Relaxed surfaces of MgMnTeO6 (P312)

Miller indices refer to the conventional cell with roughly a = 5.0 Å, c = 4.6 Å. A slab's termination, or an adsorbate's site, needn't be the most stable one. Unless it was free, the lattice is the bulk crystal's, which may come from another functional.

A (2-1-13) slab (8 Mg, 8 Mn, 48 O and 8 Te atoms, net moment 2 μB), relaxed in r2SCAN+U with the first 27 atoms held:
72
Lattice="8.609 0 0 -4.3045 8.7265 0 0 0 24.6655" pbc="T T F"
Mn -2.87 7.315 10.611
Te 2.87 7.315 10.611
O -1.54 6.029 11.048
O 1.525 6.006 11.034
O 4.32 6.162 11.129
Mg 4.305 4.013 11.256
O 4.32 1.865 11.384
O 1.525 2.021 11.478
O 7.069 1.998 11.465
Te 2.87 0.712 11.902
Mn 5.739 0.712 11.902
O -2.78 8.129 12.326
O 2.764 8.152 12.34
O 0.015 8.285 12.421
Mg 0 6.137 12.548
O 0.015 3.988 12.675
O 2.764 4.121 12.756
O 5.829 4.144 12.77
Mn 1.435 2.835 13.194
Te 7.174 2.835 13.194
O 2.764 1.549 13.631
O 5.829 1.526 13.617
O 0.015 1.682 13.712
Mg 4.305 8.26 13.839
O 4.32 6.111 13.966
O -1.54 6.245 14.048
O 1.525 6.267 14.061
O 4.301 7.219 6.288
O 4.259 8.412 6.461
O 4.331 3.826 7.264
O 1.813 4.343 7.566
O -1.743 4.379 7.564
Mg 4.262 5.676 7.937
Te 2.886 2.876 8.15
Mn 5.892 2.9 8.142
O 4.334 1.576 8.252
O 1.544 1.655 8.313
O 7.105 1.779 8.42
O -0.148 6.473 8.628
O 2.769 6.557 8.844
O -2.829 6.513 8.89
Mg -0.017 8.433 8.97
Te -1.414 5.216 9.252
Mn 1.465 5.17 9.259
O 5.78 3.917 9.72
O -0.009 4.03 9.741
Mg 0.004 1.876 9.795
O 3.038 3.764 9.766
O 4.32 8.462 10.069
O -1.568 8.613 10.178
O 1.542 8.636 10.189
Te 2.848 4.986 14.5
Mn 5.72 4.966 14.492
O 1.518 3.629 14.887
O -1.555 3.655 14.922
O 4.301 3.827 15.01
Mg 4.315 1.723 15.173
O -2.824 8.406 15.272
O -0.02 8.249 15.496
Te -1.486 7.045 15.842
O 2.869 8.417 15.782
Mn 1.436 7.048 15.9
Mg 0.007 3.88 16.119
O -2.765 5.707 16.194
O 2.639 5.689 16.264
O -0.067 5.901 16.508
O 2.766 1.93 16.589
Mn 1.66 0.741 16.749
O 5.688 1.939 16.68
O 0.01 1.943 16.914
Te 7.029 0.878 17.252
O -1.878 8.02 17.496

A (10-10) slab (6 Mg, 6 Mn, 36 O and 6 Te atoms), relaxed in r2SCAN+U with the first 18 atoms held:
54
Lattice="6.7283 0 0 -0.6154 6.7001 0 0 0 25.8139" pbc="T T F"
O 0.297 1.387 11.465
Mg 4.892 1.675 11.48
O 2.759 1.963 11.465
O 3.354 4.737 11.465
Mg 1.221 5.025 11.48
O 5.816 5.313 11.465
Te 1.528 1.675 12.915
Te 4.585 5.025 12.915
O 4.711 0.182 13.02
O 5.074 3.168 13.02
O 1.039 3.532 13.02
O 1.402 6.518 13.02
Mn 3.364 0 14.349
O 0.162 1.51 14.259
O 2.894 1.84 14.259
Mn -0.308 3.35 14.349
O 3.219 4.86 14.259
O 5.951 5.19 14.259
O 4.734 0.269 7.214
O 5.052 3.079 7.214
O 1.062 3.619 7.214
O 1.38 6.43 7.214
Mg 0.001 0 7.553
Mg 3.057 3.35 7.553
Te 3.365 0 8.485
Te -0.307 3.35 8.485
O 0.188 1.511 8.739
O 2.869 1.839 8.739
O 3.245 4.861 8.739
O 5.926 5.189 8.739
O 4.701 0.15 9.949
O 5.085 3.2 9.949
O 1.029 3.5 9.949
O 1.413 6.55 9.949
Mn 1.529 1.675 10.053
Mn 4.585 5.025 10.053
Mg 0 -0.001 15.732
Mg 3.057 3.35 15.732
O 4.602 0.251 15.78
O 5.184 3.099 15.782
O 0.93 3.601 15.78
O 1.512 6.449 15.782
Te -0.306 3.349 17.236
Te 2.75 6.699 17.236
O 0.07 1.45 17.311
O 2.99 1.897 17.313
O 3.127 4.8 17.311
O 6.046 5.247 17.313
Mn 1.529 1.673 18.476
Mn 4.585 5.023 18.476
O 4.705 0.059 18.606
O 5.083 3.287 18.606
O 1.033 3.409 18.606
O 1.411 6.638 18.606

A (3-1-21) slab (8 Mg, 8 Mn, 48 O and 8 Te atoms), relaxed in r2SCAN+U with the first 30 atoms held:
72
Lattice="6.7283 0 0 2.4513 9.4166 0 0 0 26.9576" pbc="T T F"
O 2.202 2.558 11.179
Mg 7.344 5.959 11.195
O 5.776 9.369 11.233
Mn 5.2 0.178 11.45
O 0.347 0.486 11.507
O 3.806 7.08 11.754
O 7.825 7.832 12.141
O 2.085 4.973 12.42
Te 3.98 5.303 12.471
O 5.874 5.538 12.71
Mg 4.287 8.939 12.727
O 6.997 2.932 12.765
Mn 2.144 3.158 12.982
O 4.019 3.465 13.039
O 5.026 0.643 13.286
O 2.317 1.395 13.672
O 5.757 7.952 13.951
Te 7.651 8.283 14.003
O 2.817 8.517 14.242
Mg 5.508 2.502 14.258
O 3.94 5.912 14.296
Mn 5.815 6.137 14.513
O 7.69 6.445 14.57
O 1.97 3.622 14.817
O 5.989 4.374 15.203
O 6.977 1.515 15.483
Te 2.144 1.846 15.534
O 4.038 2.08 15.773
Mg 2.451 5.481 15.789
O 7.612 8.891 15.827
O 8.562 7.624 7.292
O 6.933 5.396 7.629
Te 1.999 5.904 7.976
O 5.241 3.309 8.099
O 3.906 6.001 8.124
O 2.143 3.976 8.238
O 3.242 0.926 8.414
Mn 6.857 3.664 8.382
Mg 9.141 9.28 8.421
O 7.203 1.828 9.049
O 3.926 8.411 9.293
Mg 3.704 3.033 9.416
Te 5.77 8.852 9.444
O 7.677 8.953 9.657
O 2.054 6.37 9.813
O 5.856 6.964 9.806
Mn 3.967 6.573 9.892
O 6.892 4.118 10.184
O 4.17 4.857 10.579
O 5.147 1.986 10.845
Te 7.046 2.325 10.927
O 2.179 0.016 16.108
Mn 2.75 9.123 16.068
O 5.633 6.631 16.322
O 2.913 7.334 16.699
O 3.887 4.505 17.036
Te 5.744 4.869 17.093
O 7.711 5.069 17.221
O 2.115 2.454 17.326
Mn 4.009 2.528 17.556
Mg 6.13 8.564 17.642
O 5.813 3.002 17.654
O 0.137 0.165 17.91
O 4.094 1.046 18.344
Mg 0.614 2.187 18.553
Te 2.843 7.699 18.56
O 7.678 7.543 18.76
O 5.891 5.461 18.871
Mn 7.752 5.401 19.038
O 4.561 8.139 18.994
O 2.823 5.965 19.302
O 1.147 3.797 19.624

A (11-20) slab (10 Mg, 10 Mn, 60 O and 10 Te atoms), relaxed in r2SCAN+U:
90
Lattice="8.609 0 0 0 9.0697 0 0 0 26.0568" pbc="T T F"
O 5.895 1.091 7.172
O 0.044 1.214 7.185
O 5.895 5.627 7.172
O 0.044 5.749 7.185
O 2.756 1.114 7.256
O 2.756 5.649 7.256
Mn 1.528 2.001 8.003
Mn 1.528 6.536 8.003
Te 7.185 2.016 8.09
Te 7.185 6.551 8.09
Mg 4.301 0.127 8.165
Mg 4.301 4.662 8.165
O 8.563 3.24 8.633
O 8.563 7.775 8.633
O 2.785 3.233 8.884
O 5.828 3.2 8.893
O 5.828 7.735 8.893
O 2.785 7.767 8.884
O 1.487 1.182 9.675
O 1.487 5.717 9.675
O 7.086 1.133 9.762
O 7.086 5.668 9.762
O 4.312 1.187 9.895
O 4.312 5.722 9.895
Mn 5.732 2.249 10.549
Te 2.855 2.273 10.53
Mg 8.59 4.444 10.522
Te 2.855 6.808 10.53
Mn 5.732 6.784 10.55
Mg 8.59 8.979 10.523
O 4.32 3.305 11.244
O 4.32 7.84 11.244
O 1.509 3.306 11.429
O 7.062 3.291 11.402
O 1.509 7.841 11.429
O 7.062 7.826 11.402
O 5.816 1.225 12.15
O 5.816 5.76 12.15
O 2.751 1.234 12.153
O 2.751 5.769 12.153
O 0.01 1.217 12.323
O 0.01 5.752 12.323
Mg 4.295 0 13.028
Mn 1.423 2.267 13.028
Te 7.172 2.267 13.028
Mg 4.295 4.535 13.028
Mn 1.423 6.802 13.028
Te 7.172 6.802 13.028
O 0.01 3.318 13.734
O 0.01 7.853 13.734
O 2.751 3.301 13.904
O 5.816 3.31 13.907
O 2.751 7.835 13.904
O 5.816 7.844 13.907
O 1.509 1.229 14.628
O 1.509 5.763 14.628
O 7.062 1.243 14.654
O 7.062 5.778 14.654
O 4.32 1.23 14.813
O 4.32 5.764 14.813
Mg 8.59 0.091 15.534
Te 2.855 2.261 15.527
Mn 5.732 2.286 15.507
Mg 8.59 4.626 15.534
Te 2.855 6.796 15.527
Mn 5.732 6.821 15.507
O 4.312 3.348 16.162
O 4.312 7.883 16.162
O 7.086 3.402 16.295
O 7.086 7.937 16.295
O 1.487 3.353 16.382
O 1.487 7.888 16.382
O 2.785 1.302 17.173
O 5.828 1.335 17.164
O 2.785 5.837 17.173
O 5.828 5.869 17.164
O 8.563 1.295 17.424
O 8.563 5.83 17.424
Mg 4.301 4.408 17.892
Mg 4.301 8.943 17.892
Te 7.185 2.519 17.966
Te 7.185 7.053 17.966
Mn 1.528 2.534 18.054
Mn 1.528 7.069 18.054
O 2.756 3.421 18.801
O 2.756 7.956 18.801
O 0.044 3.321 18.872
O 5.895 3.443 18.885
O 0.044 7.855 18.872
O 5.895 7.978 18.885

A (0001) slab (4 Mg, 4 Mn, 24 O and 4 Te atoms), relaxed in RPBE:
36
Lattice="5.0607 0 0 0 8.7609 0 0 0 23.7165" pbc="T T F"
O 0.928 1.677 8.408
O 3.511 2.713 8.357
O 0.606 4.379 8.38
O 3.455 6.061 8.376
O 0.999 7.152 8.429
O 3.154 8.682 8.409
Mg 2.531 4.369 8.853
Mn 0.009 2.883 9.435
Te 2.536 1.397 9.457
Te 5.054 5.909 9.487
Mn 2.52 7.333 9.466
O 4.168 4.388 10.425
O 4.19 1.554 10.53
O 1.69 2.938 10.452
O 1.693 5.806 10.497
O 4.163 7.23 10.59
O 1.802 8.739 10.605
Mg 5.043 0.013 11.732
Mg 2.547 4.394 11.985
O 3.426 2.85 13.127
O 0.727 4.358 13.111
O 0.836 1.426 13.22
O 3.4 5.935 13.186
O 3.422 0.008 13.291
O 0.839 7.318 13.264
Te 2.536 1.529 14.229
Mn 0.009 2.952 14.251
Te 5.054 5.778 14.26
Mn 2.52 7.263 14.281
Mg 5.059 8.75 14.864
O 4.134 1.681 15.34
O 1.53 2.772 15.287
O 4.436 4.302 15.308
O 1.601 6.058 15.309
O 1.923 8.759 15.337
O 4.079 7.094 15.359

A (0001) slab with H added as an adsorbate (1 H, 4 Mg, 4 Mn, 24 O and 4 Te atoms, net moment 0.7 μB), relaxed in RPBE with the first 25 atoms held:
37
Lattice="5.0607 0 0 0 8.7609 0 0 0 23.7165" pbc="T T F"
O 3.511 2.713 7.107
O 0.606 4.379 7.13
O 3.455 6.061 7.126
O 0.928 1.677 7.158
O 0.999 7.152 7.179
O 3.154 8.682 7.159
Mg 2.531 4.369 7.603
Te 2.536 1.397 8.207
Mn 0.009 2.883 8.185
Te 5.054 5.909 8.237
Mn 2.52 7.333 8.216
O 1.69 2.938 9.202
O 4.168 4.388 9.175
O 1.693 5.806 9.247
O 4.19 1.554 9.28
O 4.163 7.23 9.34
O 1.802 8.739 9.355
Mg 5.043 0.013 10.482
Mg 2.547 4.394 10.735
O 3.426 2.85 11.877
O 0.727 4.358 11.861
O 3.4 5.935 11.936
O 3.422 0.008 12.041
O 0.836 1.426 11.97
O 0.839 7.318 12.014
Te 2.531 1.547 12.996
Mn 5.057 2.96 12.991
Te 5.019 5.794 12.959
Mn 2.565 7.333 13.012
Mg 0.008 0.015 13.566
O 1.539 2.833 14.03
O 4.412 4.332 14.045
O 1.914 0.007 14.091
O 4.14 1.694 14.101
O 1.642 5.991 14.134
O 4.142 7.114 14.114
H 2.075 5.119 14.27

A (0001) slab with H added as an adsorbate (1 H, 4 Mg, 4 Mn, 24 O and 4 Te atoms, net moment 0.6 μB), relaxed in RPBE with the first 25 atoms held:
37
Lattice="5.0607 0 0 0 8.7609 0 0 0 23.7165" pbc="T T F"
O 3.511 2.713 7.107
O 0.606 4.379 7.13
O 3.455 6.061 7.126
O 0.928 1.677 7.158
O 0.999 7.152 7.179
O 3.154 8.682 7.159
Mg 2.531 4.369 7.603
Te 2.536 1.397 8.207
Mn 0.009 2.883 8.185
Te 5.054 5.909 8.237
Mn 2.52 7.333 8.216
O 1.69 2.938 9.202
O 4.168 4.388 9.175
O 1.693 5.806 9.247
O 4.19 1.554 9.28
O 4.163 7.23 9.34
O 1.802 8.739 9.355
Mg 5.043 0.013 10.482
Mg 2.547 4.394 10.735
O 3.426 2.85 11.877
O 0.727 4.358 11.861
O 3.4 5.935 11.936
O 3.422 0.008 12.041
O 0.836 1.426 11.97
O 0.839 7.318 12.014
Te 2.529 1.55 13.006
Mn 0.005 2.96 13.006
Te 5.021 5.782 12.959
Mn 2.586 7.33 13.006
Mg 0.012 0.017 13.503
O 1.898 0.013 14.091
O 4.138 1.68 14.101
O 1.528 2.796 14.051
O 4.45 4.323 14.072
O 1.71 5.953 14.097
O 4.134 7.135 14.114
H 1.536 6.183 15.03

A (0001) slab (6 Mg, 6 Mn, 36 O and 6 Te atoms), relaxed in r2SCAN+U with the first 18 atoms held:
54
Lattice="4.9704 0 0 0 8.609 0 0 0 26.6993" pbc="T T F"
O 0.872 1.54 11.695
O 3.383 2.78 11.695
O 0.716 4.289 11.695
O 3.357 5.845 11.695
O 0.898 7.084 11.695
O 3.201 8.594 11.695
Te 2.485 1.435 12.737
Mn 0 2.87 12.737
Te 0 5.739 12.737
Mn 2.485 7.174 12.737
O 4.099 1.54 13.779
O 1.587 2.78 13.779
O 4.255 4.289 13.779
O 1.614 5.845 13.779
O 4.072 7.084 13.779
O 1.77 8.594 13.779
Mg 0 0 15.004
Mg 2.485 4.305 15.004
O 3.446 2.723 7.141
O 0.61 4.25 7.129
O 0.96 7.028 7.141
O 3.096 8.555 7.129
O 0.887 1.619 7.152
O 3.372 5.923 7.152
Te 2.46 1.386 8.181
Mn 4.963 2.86 8.161
Te 4.945 5.69 8.181
Mn 2.477 7.165 8.162
O 4.082 1.501 9.233
O 1.617 2.795 9.22
O 1.597 5.805 9.233
O 4.102 7.1 9.22
O 4.233 4.271 9.271
O 1.748 8.576 9.27
Mg 4.962 -0.001 10.374
Mg 2.476 4.304 10.374
O 0.845 1.304 16.4
O 3.221 2.915 16.442
O 3.331 5.608 16.4
O 0.736 7.22 16.442
O 3.354 0.054 16.462
O 0.869 4.358 16.463
Te 2.432 1.452 17.43
Mn 4.919 2.904 17.392
Te 4.918 5.757 17.43
Mn 2.434 7.209 17.392
Mg 4.943 0.044 18.053
Mg 2.458 4.349 18.053
O 4.003 1.672 18.502
O 1.503 2.74 18.487
O 1.518 5.977 18.502
O 3.989 7.044 18.487
O 1.813 0.123 18.601
O 4.298 4.427 18.601

A (10-12) slab (12 Mg, 12 Mn, 72 O and 12 Te atoms, net moment 0.2 μB), relaxed in r2SCAN+U with the first 42 atoms held:
108
Lattice="9.7304 0 0 0 9.9409 0 0 0 26.7724" pbc="T T F"
O 8.409 4.099 11.172
O 8.409 9.069 11.172
Mg 1.695 2.485 11.377
Mg 1.695 7.456 11.377
O 4.725 0.898 11.588
O 4.725 5.868 11.588
O 9.505 1.587 11.75
O 9.505 6.558 11.75
Te 7.83 2.485 12.045
Te 7.83 7.456 12.045
O 6.061 3.201 12.292
O 6.061 8.171 12.292
O 1.111 4.255 12.453
O 1.111 9.225 12.453
Mn 9.099 0 12.714
Mn 9.099 4.97 12.714
O 7.437 0.872 13.016
O 7.437 5.842 13.016
O 2.487 1.614 13.178
O 2.487 6.584 13.178
Mg 5.503 0 13.383
Mg 5.503 4.97 13.383
O 8.534 3.383 13.594
O 8.534 8.354 13.594
O 3.583 4.072 13.756
O 3.583 9.043 13.756
Te 1.908 0 14.051
Te 1.908 4.97 14.051
O 0.139 0.716 14.298
O 0.139 5.686 14.298
O 4.919 1.77 14.46
O 4.919 6.74 14.46
Mn 3.177 2.485 14.72
Mn 3.177 7.456 14.72
O 1.515 3.357 15.023
O 1.515 8.327 15.023
O 6.295 4.099 15.184
O 6.295 9.069 15.184
Mg 9.312 2.485 15.389
Mg 9.312 7.456 15.389
O 2.612 0.898 15.6
O 2.612 5.868 15.6
O 0.74 4.086 7.113
O 0.769 9.043 7.169
O 1.532 6.542 7.504
O 1.661 1.564 7.557
Te 9.7 2.586 8.036
Te 0.09 7.579 8.181
O 8.1 8.183 8.235
O 8.041 3.308 8.328
O 3.214 4.423 8.321
O 3.194 9.401 8.377
Mn 1.435 0.045 8.594
Mn 1.397 5.046 8.561
Mg 2.989 2.503 8.68
O 9.391 0.865 8.894
O 9.409 5.846 8.952
O 4.713 1.596 9.137
O 4.76 6.6 9.152
O 1.032 3.317 9.493
Mg 7.611 4.915 9.498
Mg 7.644 9.817 9.465
O 0.947 8.404 9.649
O 5.677 4.087 9.699
O 5.718 9.047 9.699
Te 4.014 5.078 9.963
Te 4.034 9.926 9.997
O 2.307 0.939 10.135
O 2.242 5.788 10.188
O 7.034 1.761 10.448
O 7.05 6.735 10.446
Mn 5.311 2.496 10.689
Mn 5.312 7.453 10.69
O 3.57 3.349 10.784
O 3.623 8.335 10.968
O 7.415 6.557 15.813
O 7.442 1.652 15.946
Te 5.696 2.503 16.066
Te 5.716 7.451 16.086
O 3.926 3.216 16.291
O 3.926 8.167 16.288
O 8.738 4.079 16.64
O 8.748 9.138 16.565
Mn 7.03 4.982 16.806
Mn 6.994 9.873 16.796
O 5.326 0.889 17.057
O 5.338 5.836 17.068
O 0.2 1.602 17.236
O 0.415 6.532 17.158
Mg 3.368 0.085 17.303
Mg 3.348 5.057 17.304
O 6.289 8.405 17.616
O 6.325 3.407 17.65
O 1.602 4.077 17.81
O 1.616 9.045 17.75
Mg 8.005 2.457 18.143
Te 9.635 4.955 18.214
Te 9.597 9.779 18.213
O 7.771 0.534 18.42
O 2.814 1.688 18.403
O 7.812 5.547 18.364
O 2.886 6.693 18.419
Mn 1.266 2.327 18.592
Mn 1.309 7.329 18.573
O 9.354 3.371 19.213
O 9.461 8.245 19.224
O 0.563 0.938 19.585
O 0.672 5.939 19.609
